Relaxed structures from a DFT study of the I2 stacking fault on (0001) in a random wurtzite Al0.833In0.167N alloy

They can include metastable forms and reference structures, such as a clean host or a free molecule. Learned potentials proposed many of the starting structures, and made any amorphous part.

The alloy (Al60In12N72), relaxed in r2SCAN:
144
Lattice="9.5278 -5.5009 0 0 11.0018 0 -1.588 -0.9168 15.3839" pbc="T T T"
Al 7.955 2.759 0.211
Al 0.015 -0.026 0.273
Al 3.111 -0.017 0.288
Al 1.635 2.746 0.312
Al 4.697 2.775 0.266
Al 3.209 5.51 0.304
Al 6.332 5.471 0.305
Al 1.629 8.238 0.265
Al 4.679 8.227 0.325
In 7.977 -2.816 0.381
In 6.26 0.065 0.359
Al 0.104 5.576 0.383
N 7.934 2.538 2.068
N 1.793 8.16 2.15
N 3.144 -0.034 2.225
N -0.033 0.164 2.174
N 4.579 2.633 2.164
N 3.248 5.497 2.228
N 6.378 5.658 2.201
N 4.787 -2.721 2.261
N 1.573 2.765 2.277
N 0.056 5.521 2.324
N 7.91 -2.715 2.488
N 6.294 -0.018 2.489
Al 1.579 0.902 2.836
Al 3.176 3.688 2.843
In 0.044 9.13 2.847
Al 7.935 -4.537 2.936
Al 3.223 -1.848 2.869
Al 4.683 0.89 2.913
Al 7.921 0.869 2.901
In 6.316 3.64 2.865
Al -0.018 3.684 2.886
Al 1.692 6.411 2.853
Al 4.798 6.465 2.869
Al 6.322 -1.835 2.994
N 1.572 0.667 4.735
N -0.163 3.605 4.732
N 3.368 3.786 4.75
N 1.783 6.529 4.735
N 3.21 -1.857 4.79
N 4.709 0.939 4.819
N 7.769 1.038 4.785
N 4.845 6.457 4.79
N 7.934 -4.622 4.851
N 6.318 -1.823 4.909
N 6.384 3.697 4.992
N 0 9.092 4.975
In 1.622 2.704 5.346
Al 4.762 -2.755 5.449
Al -0.041 -0.078 5.438
Al 3.197 -0.067 5.393
Al 6.303 0.027 5.44
Al 4.816 2.75 5.44
In 0.018 5.57 5.437
Al 3.278 5.588 5.395
Al 7.893 -2.784 5.453
Al 7.92 2.759 5.525
Al 6.353 5.514 5.481
Al 1.648 8.273 5.465
N -0.165 -0.12 7.31
N 3.32 -0.099 7.283
N 4.907 2.66 7.314
N 3.183 5.72 7.296
N 4.76 -2.76 7.363
N 7.931 -2.77 7.403
N 6.393 0.001 7.394
N 7.948 2.725 7.419
N 1.44 2.829 7.421
N 6.3 5.49 7.399
N 1.594 8.28 7.384
N 0.022 5.544 7.555
Al 6.33 -1.846 7.92
Al 7.899 -4.641 7.961
Al 3.195 -1.852 7.98
Al 4.784 0.895 7.954
Al 7.963 0.939 8.027
Al 6.382 3.64 7.99
Al -0.039 3.717 8.045
In 3.22 3.73 8.03
Al 1.606 6.485 8.034
Al 4.771 6.455 8.006
Al -0.018 9.129 7.996
In 1.567 0.842 8.054
N 7.957 -4.823 9.843
N 6.192 -1.92 9.801
N 4.541 1.038 9.847
N 3.122 -1.794 9.9
N 8.104 1.013 9.906
N 6.337 3.607 9.919
N 0.159 3.765 9.927
N 1.636 6.461 9.941
N 0.022 9.157 9.921
N 4.749 6.382 9.952
N 3.172 3.692 10.139
N 1.536 0.928 10.174
Al 4.667 -2.757 10.475
In 7.97 -2.822 10.523
In 6.313 0.071 10.511
Al 6.362 5.423 10.504
Al 1.579 8.263 10.544
Al -0.004 -0.077 10.599
Al 3.132 0.012 10.602
Al 4.739 2.782 10.587
Al 7.973 2.779 10.552
Al 0.068 5.547 10.561
Al 3.139 5.51 10.586
Al 1.603 2.773 10.662
N 4.598 -2.634 12.349
N 6.531 5.415 12.412
N 0.051 -0.069 12.5
N 3.183 0.02 12.518
N 4.76 2.818 12.494
N 7.968 2.763 12.48
N 2.972 5.411 12.451
N -0.037 5.487 12.497
N 1.546 8.23 12.466
N 8.119 -2.869 12.634
N 6.338 0.26 12.616
N 1.589 2.731 12.566
Al 8.048 -4.675 13.123
Al 3.079 -1.815 13.079
In 6.373 -1.78 13.133
Al 1.582 0.901 13.107
Al 4.71 1.024 13.121
Al 7.981 0.974 13.134
Al 6.387 3.645 13.093
Al 3.147 3.657 13.119
Al 1.53 6.41 13.106
In 4.743 6.38 13.055
Al 0.002 9.143 13.115
Al 0.056 3.673 13.185
N 2.994 -1.932 14.986
N -1.403 0.809 15.009
N 1.583 0.889 15.041
N 4.714 1.135 14.996
N 6.359 3.69 15.037
N 1.568 6.387 15.026
N 0.045 3.677 15.118
N 3.163 3.671 15.06
N -1.541 6.448 15.054
N -0.02 9.131 15.051
N 6.512 -1.712 15.226
N 4.595 6.342 15.159

The alloy (Al60In12N72), relaxed in r2SCAN:
144
Lattice="9.5278 -5.5009 0 0 11.0018 0 0 1.8336 15.3844" pbc="T T T"
Al 3.2 -0.013 0.245
Al 0.016 11.004 0.215
Al 4.69 2.735 0.308
Al 1.603 2.757 0.267
In 7.901 2.783 0.296
In 0.036 5.493 0.328
Al 3.244 5.509 0.317
Al 6.318 5.483 0.298
Al 1.676 8.312 0.321
Al 4.775 8.26 0.338
Al 7.938 -2.769 0.385
Al 6.248 -0.027 0.358
N 3.364 -0.094 2.136
N 9.517 5.285 2.068
N 4.723 2.713 2.239
N 1.557 2.933 2.172
N 6.181 5.359 2.188
N 7.972 -2.587 2.263
N 6.358 0.023 2.285
N 3.172 5.521 2.279
N 4.815 8.247 2.254
N 1.621 8.259 2.272
N 9.5 0.053 2.447
N 7.895 2.718 2.441
In 1.624 0.894 2.836
Al 3.17 3.66 2.843
Al 3.254 9.16 2.843
Al 6.374 -1.788 2.89
Al 4.793 0.897 2.875
Al 6.282 3.618 2.908
Al 9.505 3.613 2.888
Al 0.002 3.736 2.937
Al 1.573 6.435 2.871
Al 4.773 6.431 2.851
In 7.907 6.386 2.882
Al 7.908 0.912 2.981
N 3.159 3.423 4.74
N 1.423 6.358 4.719
N 3.353 9.276 4.728
N 6.425 -1.794 4.804
N 4.787 0.89 4.794
N 6.305 3.677 4.816
N 9.355 3.786 4.775
N 4.959 6.532 4.756
N 9.524 -1.858 4.852
N 7.906 0.928 4.898
N 1.582 0.845 4.967
N 7.972 6.445 5.004
In 3.207 5.46 5.35
Al 6.347 -0.002 5.446
Al 1.544 2.677 5.436
Al 4.784 2.682 5.391
Al 7.893 2.773 5.443
Al 6.405 5.493 5.442
In 1.597 8.318 5.445
Al 4.855 8.337 5.392
Al 7.941 -2.734 5.479
Al 3.225 0.02 5.463
Al 9.481 -0.027 5.455
Al 9.508 5.507 5.526
N 1.42 2.629 7.306
N 4.909 2.652 7.28
N 6.493 5.405 7.316
N 4.764 8.47 7.291
N 7.888 -2.762 7.396
N 3.178 0.027 7.382
N 6.348 -0.007 7.359
N 9.519 -0.014 7.401
N 7.983 2.75 7.394
N 3.03 5.582 7.426
N 0.01 10.974 7.423
N 1.61 8.295 7.562
Al 7.917 0.905 7.924
Al 9.486 -1.887 7.956
Al 6.355 -1.797 7.995
Al 1.571 0.88 7.999
Al 4.78 0.897 7.974
In 3.152 3.589 8.047
Al 6.372 3.641 7.957
Al 7.966 6.39 7.988
Al 1.549 6.467 8.049
In 4.812 6.484 8.037
Al 0.021 9.189 8.034
Al 3.197 9.237 8.039
N 7.777 0.831 9.804
N 0.015 3.436 9.835
N 6.333 -1.872 9.933
N 1.616 0.913 9.927
N 4.708 0.953 9.889
N 6.132 3.778 9.851
N 7.919 6.359 9.921
N 1.749 6.515 9.93
N 3.236 9.214 9.949
N 0.163 9.263 9.914
N 4.771 6.447 10.149
N 3.12 3.672 10.164
Al 7.941 -2.815 10.488
Al 6.247 -0.02 10.461
In 7.901 2.816 10.532
In 0.026 5.431 10.528
Al 0.034 11.04 10.539
Al 3.175 0.015 10.556
Al 1.573 2.685 10.608
Al 4.713 2.753 10.593
Al 3.202 5.515 10.642
Al 6.328 5.516 10.598
Al 1.669 8.301 10.555
Al 4.742 8.266 10.608
N 6.163 0.08 12.322
N 8.108 -2.809 12.383
N 3.146 -0.01 12.486
N 1.607 2.714 12.521
N 4.752 2.753 12.501
N 3.199 5.469 12.53
N 6.352 5.518 12.517
N 1.585 8.249 12.483
N 4.591 8.166 12.49
N 0.031 11.039 12.454
N 0.172 5.412 12.644
N 7.941 2.993 12.651
Al 7.969 6.419 13.045
In 6.357 -1.866 13.135
Al 1.596 0.909 13.106
Al 4.695 0.935 13.097
In 7.909 0.939 13.132
Al 3.165 3.656 13.105
Al 1.684 6.425 13.125
Al 4.745 6.386 13.118
Al 3.138 9.173 13.137
Al 0.071 9.253 13.086
Al 0.063 3.611 13.155
Al 6.278 3.708 13.151
N 7.919 6.615 14.936
N 1.618 0.936 15.028
N 4.74 0.875 15.022
N 3.145 3.642 15.05
N 6.156 3.572 15.04
N 1.788 6.359 15.011
N 0.193 9.302 14.961
N 0 3.683 15.086
N 4.777 6.391 15.051
N 3.218 9.174 15.084
N 7.754 0.836 15.223
N 6.351 -1.844 15.273

The alloy (Al60In12N72), relaxed in r2SCAN:
144
Lattice="9.5278 -5.5009 0 0 11.0018 0 1.588 -0.9168 15.3849" pbc="T T T"
Al 1.619 8.281 0.224
Al 4.788 -2.752 0.294
Al 3.184 0.007 0.257
In 1.588 2.731 0.267
Al 4.795 2.746 0.317
Al 7.897 2.758 0.256
Al 6.378 5.461 0.336
Al 9.501 5.483 0.274
Al 3.269 5.569 0.315
Al 7.892 -2.818 0.41
Al 6.268 -0.009 0.362
In 9.519 0.07 0.355
N 1.588 8.052 2.077
N 9.54 -5.329 2.173
N 4.948 -2.831 2.178
N 3.139 0.184 2.162
N 7.767 2.626 2.158
N 7.975 -2.749 2.321
N 6.3 -0.027 2.281
N 4.743 2.763 2.278
N 3.213 5.516 2.27
N 6.414 5.466 2.253
N 1.549 2.804 2.401
N 9.493 -0.017 2.485
Al 4.852 6.404 2.841
Al 7.963 -4.557 2.892
Al 6.396 -1.854 2.887
In 3.212 -1.843 2.86
Al 4.742 0.911 2.858
Al 7.869 0.884 2.912
Al 1.573 0.986 2.898
Al 3.148 3.684 2.853
Al 6.351 3.665 2.852
In 9.493 3.654 2.857
Al 1.578 6.38 2.904
Al 9.507 -1.834 2.993
N 3 3.602 4.705
N 4.947 6.519 4.729
N 8.016 -4.559 4.803
N 6.383 -1.863 4.803
N 4.738 0.672 4.752
N 1.575 0.887 4.826
N 7.892 0.932 4.819
N 6.54 3.771 4.756
N 1.425 6.54 4.787
N 9.5 -1.826 4.906
N 9.56 3.697 4.986
N 3.172 9.099 4.983
Al 7.94 -2.76 5.444
Al 3.125 -0.071 5.441
Al 6.371 -0.067 5.392
Al 9.484 0.024 5.439
In 4.784 2.71 5.353
Al 7.994 2.743 5.438
In 3.19 5.559 5.444
Al 6.445 5.577 5.394
Al 9.53 -5.489 5.481
Al 4.818 -2.734 5.464
Al 1.54 2.716 5.454
Al 1.568 8.261 5.526
N 3.004 -0.116 7.312
N 6.496 -0.098 7.282
N 8.084 2.657 7.31
N 6.353 5.716 7.294
N 7.938 -2.762 7.357
N 4.767 -2.724 7.383
N 9.571 -0.002 7.391
N 1.582 2.731 7.402
N 4.616 2.833 7.43
N 9.478 5.488 7.397
N 1.597 8.227 7.421
N 3.198 5.543 7.563
Al 9.505 -1.848 7.919
Al 7.944 -4.55 7.997
Al 6.371 -1.855 7.972
Al 1.544 0.863 7.967
Al 7.963 0.893 7.952
Al 9.555 3.637 7.989
In 6.403 3.729 8.036
Al 1.607 6.441 8.028
Al 4.786 6.487 8.039
Al 3.158 9.133 7.996
In 4.741 0.839 8.052
Al 3.135 3.717 8.055
N 9.365 -1.928 9.799
N 1.599 0.684 9.849
N 7.726 1.032 9.842
N 3.203 -1.834 9.926
N 6.302 -1.797 9.888
N 9.505 3.601 9.914
N 3.335 3.77 9.938
N 7.921 6.376 9.937
N 1.745 6.519 9.904
N 4.823 6.469 9.95
N 6.362 3.694 10.147
N 4.716 0.924 10.175
Al 7.837 -2.772 10.468
In 9.489 0.057 10.52
In 1.611 2.684 10.535
Al 9.523 5.417 10.491
Al 3.248 5.566 10.549
Al 1.619 8.292 10.539
Al 4.764 -2.726 10.554
Al 3.165 -0.064 10.611
Al 6.32 0.003 10.588
Al 4.792 2.772 10.648
Al 7.919 2.764 10.605
Al 6.327 5.511 10.602
N 7.753 -2.674 12.334
N 9.679 5.392 12.383
N 3.203 -0.027 12.525
N 6.382 0.004 12.492
N 4.785 2.735 12.539
N 7.941 2.766 12.529
N 6.169 5.41 12.479
N 3.151 5.535 12.473
N 1.619 8.293 12.455
N 4.735 8.264 12.486
N 9.528 0.215 12.628
N 1.764 2.655 12.655
Al 3.178 -1.827 13.112
Al 6.287 -1.805 13.106
Al 1.621 0.836 13.119
Al 4.796 0.906 13.065
Al 6.336 3.642 13.138
Al 9.559 3.631 13.099
Al 3.264 3.716 13.104
Al 4.725 6.436 13.108
In 7.942 6.368 13.115
Al 1.621 6.512 13.09
In 9.501 -1.827 13.164
Al 7.9 0.96 13.17
N 10.932 -4.678 14.999
N 3.18 -1.801 15.049
N 4.937 0.84 14.968
N 9.516 3.655 15.043
N 3.363 3.813 14.973
N 4.801 6.458 15.032
N 1.585 6.637 14.978
N 6.329 -1.856 15.05
N 7.926 0.891 15.081
N 6.392 3.659 15.088
N 7.927 6.364 15.236
N 9.346 -1.947 15.266

The alloy (Al60In12N72), relaxed in r2SCAN:
144
Lattice="9.5278 -5.5009 0 0 11.0018 0 0 -1.8336 15.3768" pbc="T T T"
Al 3.222 -1.822 0.235
Al 6.289 3.759 0.242
Al 0.046 9.255 0.218
Al 1.624 0.855 0.29
Al 4.713 0.936 0.292
In 7.917 1.001 0.27
In 0.052 3.597 0.312
Al 3.217 3.671 0.275
Al 1.663 6.433 0.271
Al 4.737 6.42 0.326
Al 6.265 -1.866 0.412
Al 7.933 6.357 0.359
N 3.368 -1.77 2.127
N 6.186 3.822 2.138
N 0.017 9.387 2.092
N 1.629 0.905 2.221
N 4.78 0.94 2.243
N 3.159 3.634 2.228
N 1.568 6.209 2.176
N 4.731 6.435 2.239
N 7.939 -4.554 2.282
N 6.344 -1.851 2.323
N 9.513 -1.88 2.442
N 7.918 0.772 2.377
Al 3.214 -0.024 2.817
Al 1.581 2.711 2.843
Al 4.764 2.785 2.817
Al 3.201 5.459 2.829
In 1.632 8.231 2.838
Al 4.789 -2.769 2.881
Al 7.918 -2.751 2.948
Al 9.499 -0.058 2.921
Al 6.317 -0.035 2.914
Al 0.015 0.084 2.875
In 7.901 2.825 2.895
Al 6.329 5.569 2.862
N 3.171 -0.265 4.724
N 1.427 2.631 4.697
N 4.963 2.858 4.737
N 3.334 5.58 4.722
N 9.521 -5.523 4.813
N 4.782 -2.797 4.804
N 6.314 -0.002 4.83
N 9.355 0.103 4.812
N 6.416 5.539 4.788
N 7.911 -2.742 4.885
N 7.974 2.797 5.021
N 1.581 8.175 4.974
In 3.223 1.769 5.34
Al 1.543 -0.994 5.428
Al 4.791 -1.001 5.401
Al 6.414 1.823 5.442
In 1.587 4.6 5.438
Al 4.85 4.662 5.392
Al 6.351 -3.673 5.452
Al 9.478 -3.709 5.463
Al 7.894 -0.904 5.475
Al 9.507 1.837 5.531
Al 7.94 4.613 5.484
Al 3.217 7.334 5.465
N 1.415 -1.037 7.303
N 4.908 -1.018 7.288
N 6.493 1.735 7.318
N 4.765 4.801 7.29
N 6.352 -3.675 7.366
N 9.517 -3.688 7.408
N 7.98 -0.926 7.415
N 3.028 1.913 7.416
N 7.889 4.579 7.399
N 0.009 7.304 7.427
N 3.176 7.356 7.383
N 1.607 4.616 7.561
Al 7.919 -2.767 7.943
Al 9.485 -5.558 7.966
Al 4.777 -2.773 7.974
In 3.15 -0.079 8.043
Al 6.371 -0.027 7.965
Al 7.968 2.723 7.985
In 4.809 2.813 8.029
Al 0.021 5.519 8.035
Al 6.356 5.535 7.997
Al 3.192 5.564 8.033
Al 1.569 8.212 7.995
Al 1.548 2.793 8.053
N 7.785 -2.837 9.825
N 0.013 -0.24 9.847
N 4.71 -2.709 9.887
N 6.136 0.116 9.859
N 7.923 2.689 9.916
N 1.744 2.845 9.936
N 3.232 5.55 9.944
N 6.336 5.461 9.93
N 0.16 5.598 9.916
N 1.617 8.244 9.927
N 4.766 2.784 10.141
N 3.124 0.009 10.16
Al 6.244 -3.689 10.458
In 7.902 -0.843 10.546
In 0.033 1.751 10.547
Al 7.936 4.506 10.498
Al 0.035 7.372 10.548
Al 1.583 -0.987 10.602
Al 4.717 -0.908 10.596
Al 3.202 1.85 10.644
Al 6.328 1.862 10.592
Al 1.665 4.638 10.551
Al 4.741 4.604 10.594
Al 3.18 7.353 10.553
N 6.15 -3.59 12.312
N 8.091 4.489 12.396
N 1.63 -0.966 12.504
N 4.761 -0.892 12.508
N 3.191 1.814 12.536
N 6.343 1.887 12.503
N 4.587 4.517 12.465
N 1.573 4.591 12.476
N 3.162 7.335 12.485
N 0.038 7.367 12.475
N 7.932 -0.664 12.68
N 0.178 1.702 12.677
Al 4.709 -2.708 13.104
In 7.906 -2.745 13.089
Al 0.068 -0.131 13.142
Al 3.165 -0.001 13.111
Al 6.271 0.1 13.146
Al 7.967 2.723 13.091
Al 1.672 2.771 13.125
Al 4.73 2.755 13.106
Al 3.139 5.514 13.116
In 6.35 5.472 13.137
Al 0.073 5.583 13.119
Al 1.615 8.245 13.105
N 4.773 -2.725 15.027
N 0.001 -0.262 15.027
N 3.14 0.008 15.047
N 6.138 0.15 15.023
N 7.921 2.734 15.015
N 1.756 2.843 14.998
N 4.74 2.809 15.021
N 3.216 5.531 15.041
N 0.195 5.621 15.016
N 1.656 8.247 15.013
N 7.762 -2.864 15.157
N 6.347 5.474 15.265

The alloy (Al60In12N72), relaxed in r2SCAN:
144
Lattice="9.5278 -5.5009 0 0 11.0018 0 1.588 0.9168 15.3792" pbc="T T T"
Al 1.621 0.9 0.225
Al 4.75 0.936 0.232
Al 0.032 9.19 0.244
In 0.067 3.606 0.348
Al 3.241 3.66 0.27
Al 6.338 3.731 0.294
Al 4.736 6.407 0.325
Al 7.903 6.391 0.299
Al 1.656 6.454 0.282
Al 3.174 9.128 0.252
Al 6.251 -1.855 0.393
In 7.938 1.018 0.351
N 4.972 0.975 2.122
N 1.618 1.115 2.101
N 9.5 3.507 2.137
N 3.216 3.645 2.207
N 6.377 3.708 2.248
N 1.555 6.375 2.206
N 7.79 6.549 2.182
N 3.16 8.951 2.163
N 6.317 -1.815 2.292
N 4.724 6.381 2.263
N 9.541 -1.81 2.485
N 7.969 0.92 2.487
In 3.243 -0.035 2.842
Al 4.811 2.728 2.804
Al 3.128 5.465 2.785
Al 6.341 5.543 2.845
Al 1.536 8.182 2.813
Al 7.912 -2.7 2.918
Al 6.388 -0.013 2.913
Al 1.629 2.804 2.92
Al 7.927 2.756 2.911
In 9.508 5.518 2.861
Al 4.778 8.206 2.854
Al 9.549 0.014 2.985
N 2.963 5.394 4.645
N 4.758 2.489 4.717
N 4.906 8.329 4.743
N 1.386 8.356 4.723
N 7.989 -2.719 4.834
N 6.366 -0.041 4.831
N 1.596 2.711 4.848
N 7.909 2.783 4.825
N 6.525 5.616 4.759
N 9.514 0.023 4.914
N 3.171 -0.084 4.977
N 9.555 5.537 4.994
In 4.766 4.532 5.313
Al 3.141 1.746 5.442
Al 6.384 1.766 5.397
Al 7.988 4.591 5.448
In 3.14 7.358 5.412
Al 6.42 7.415 5.42
Al 9.527 -3.649 5.487
Al 4.804 -0.918 5.481
Al 7.941 -0.917 5.464
Al 9.476 1.861 5.467
Al 1.531 4.534 5.473
Al 1.56 10.081 5.505
N 3.012 1.71 7.315
N 6.5 1.741 7.286
N 8.08 4.495 7.321
N 6.348 7.553 7.31
N 9.48 -3.678 7.403
N 4.763 -0.894 7.394
N 7.941 -0.921 7.374
N 9.57 1.836 7.408
N 1.578 4.562 7.411
N 4.603 4.665 7.394
N 1.595 10.05 7.407
N 3.186 7.368 7.541
Al 9.509 -0.012 7.936
Al 7.944 -2.716 8.001
Al 3.155 -0.043 7.997
Al 6.366 -0.017 7.976
Al 1.548 2.691 7.97
In 4.742 2.68 8.047
Al 7.961 2.733 7.964
Al 3.132 5.546 8.048
Al 9.558 5.472 7.986
In 6.385 5.559 8.023
Al 1.609 8.273 8.033
Al 4.773 8.316 8.034
N 9.374 -0.086 9.817
N 7.925 -2.788 9.938
N 3.202 -0.008 9.928
N 6.296 0.044 9.891
N 1.602 2.515 9.853
N 7.724 2.869 9.856
N 9.515 5.439 9.914
N 3.336 5.596 9.928
N 4.816 8.3 9.944
N 1.752 8.351 9.912
N 6.354 5.531 10.134
N 4.714 2.763 10.169
Al 9.525 -3.747 10.498
Al 7.835 -0.932 10.461
In 9.492 1.904 10.533
In 1.62 4.511 10.547
Al 3.253 7.386 10.549
Al 4.764 -0.899 10.554
Al 3.171 1.762 10.604
Al 6.31 1.842 10.599
Al 4.791 4.607 10.65
Al 7.92 4.615 10.589
Al 6.326 7.349 10.589
Al 1.623 10.123 10.552
N 7.745 -0.822 12.319
N 9.678 -3.764 12.397
N 4.74 -0.92 12.49
N 3.218 1.783 12.511
N 6.359 1.855 12.512
N 4.786 4.573 12.543
N 7.942 4.64 12.498
N 3.163 7.335 12.468
N 6.172 7.255 12.46
N 1.626 10.114 12.477
N 9.526 2.081 12.653
N 1.767 4.468 12.676
In 7.927 -2.774 13.108
Al 3.192 -0.011 13.121
Al 6.284 0.034 13.109
In 9.499 0.02 13.121
Al 1.651 2.637 13.125
Al 4.764 2.754 13.094
Al 7.882 2.853 13.136
Al 3.264 5.527 13.141
Al 6.337 5.499 13.121
Al 9.562 5.472 13.101
Al 1.658 8.322 13.102
Al 4.725 8.252 13.108
N 6.318 0.003 15.044
N 1.57 2.522 15
N 4.755 2.76 15.013
N 7.773 2.9 15.003
N 9.527 5.487 15.039
N 3.36 5.6 15.025
N 1.779 8.342 14.98
N 4.803 8.254 15.022
N 3.212 -0.007 15.05
N 6.373 5.538 15.052
N 9.355 -0.089 15.197
N 7.902 8.243 15.227

The alloy (Al60In12N72), relaxed in r2SCAN:
144
Lattice="9.5278 -5.5009 0 0 11.0018 0 -1.588 0.9168 15.3761" pbc="T T T"
Al 1.653 0.872 0.243
Al 3.177 -1.827 0.275
Al 4.715 0.924 0.29
In 7.912 1.007 0.32
In 0.077 3.588 0.323
Al 3.24 3.683 0.288
Al 6.319 3.697 0.251
Al 4.711 6.445 0.285
Al 7.938 6.389 0.282
Al 1.658 6.463 0.298
Al 0.033 9.172 0.258
Al 6.255 -1.862 0.415
N 7.968 -4.384 2.143
N 1.795 0.981 2.135
N 6.339 3.514 2.146
N 3.167 -1.814 2.201
N 4.791 0.896 2.233
N 3.204 3.684 2.241
N 1.558 6.392 2.244
N 4.57 6.542 2.17
N -0.016 8.969 2.165
N 6.315 -1.808 2.327
N 7.913 0.895 2.446
N 0.051 3.651 2.459
Al 3.236 -0.016 2.842
Al 4.761 2.712 2.843
Al 3.153 5.52 2.839
Al 1.62 8.225 2.814
Al 4.724 -2.707 2.882
Al 7.929 -2.683 2.932
In 0.068 -0.019 2.859
Al 6.33 -0.001 2.946
Al 1.656 2.714 2.872
Al 7.896 2.722 2.878
Al -0.025 5.491 2.89
In 6.303 5.526 2.858
N -0.181 5.423 4.741
N 1.752 8.346 4.711
N 4.814 -2.724 4.802
N 3.215 -0.042 4.776
N 1.602 2.477 4.768
N 4.747 2.749 4.775
N 7.747 2.884 4.769
N 3.352 5.6 4.753
N 7.918 -2.773 4.858
N 6.318 0.012 4.882
N 6.373 5.54 4.992
N -0.001 10.93 4.989
Al 4.765 -0.928 5.448
Al 3.229 1.75 5.392
Al -0.043 1.76 5.446
In 1.605 4.522 5.352
Al 4.817 4.568 5.428
In -0.013 7.398 5.431
Al 3.249 7.408 5.4
Al 6.338 -3.649 5.49
Al 1.644 -0.904 5.459
Al 7.879 -0.95 5.481
Al 6.31 1.852 5.456
Al 7.911 4.602 5.521
N -0.171 1.717 7.317
N 3.338 1.73 7.28
N 4.905 4.481 7.306
N 3.172 7.55 7.296
N 1.595 -0.89 7.379
N 4.765 -0.928 7.363
N 7.924 -0.936 7.419
N 6.397 1.828 7.401
N 7.946 4.557 7.418
N 1.437 4.661 7.428
N 6.296 7.321 7.405
N 0.017 7.377 7.555
Al 6.329 -0.014 7.94
Al 7.894 -2.808 7.972
Al 4.765 -2.718 8
Al 3.196 -0.023 7.973
In 1.574 2.668 8.041
Al 4.79 2.725 7.963
Al 7.961 2.774 8.032
Al -0.042 5.549 8.049
Al 6.377 5.469 7.986
In 3.223 5.559 8.027
Al 1.603 8.32 8.034
Al -0.018 10.962 7.992
N 6.194 -0.087 9.819
N 7.951 -2.986 9.856
N 0.027 -0.009 9.922
N 3.121 0.042 9.885
N 8.099 2.849 9.911
N 4.548 2.868 9.855
N 6.334 5.438 9.916
N 0.156 5.599 9.932
N 4.747 8.214 9.939
N 1.643 8.303 9.944
N 3.181 5.533 10.14
N 1.538 2.762 10.161
In 7.972 -0.99 10.548
Al 4.656 -0.933 10.463
In 6.314 1.903 10.537
Al 7.974 4.621 10.547
Al 6.348 7.254 10.501
Al 0.076 7.389 10.546
Al 1.589 -0.895 10.552
Al -0.002 1.762 10.599
Al 3.13 1.84 10.594
Al 1.613 4.606 10.644
Al 4.742 4.612 10.595
Al 3.149 7.352 10.595
N 4.564 -0.824 12.32
N 6.506 7.234 12.402
N 0.049 1.78 12.504
N 3.173 1.851 12.501
N 1.608 4.573 12.54
N 4.762 4.633 12.508
N 7.975 4.609 12.472
N -0.015 7.339 12.465
N 2.99 7.263 12.469
N 1.565 10.09 12.483
N 8.122 -1.035 12.68
N 6.343 2.076 12.659
Al 8.018 -2.871 13.121
Al 3.108 0.038 13.113
In 6.32 0.011 13.118
Al 1.588 2.756 13.099
Al 4.687 2.835 13.131
Al 8.007 2.818 13.104
Al 0.09 5.533 13.14
Al 3.154 5.502 13.118
Al 6.387 5.465 13.102
In 4.755 8.229 13.11
Al 1.538 8.271 13.107
Al 0.013 10.989 13.116
N 7.964 -2.998 14.993
N 0.028 -0.016 15.039
N 3.152 0.009 15.048
N 1.578 2.775 15.023
N 4.556 2.861 14.994
N 6.351 5.472 15.043
N 0.187 5.615 15.027
N 3.19 5.554 15.048
N -1.408 8.33 14.985
N 1.604 8.298 15.019
N 6.184 -0.111 15.196
N 4.743 8.237 15.233
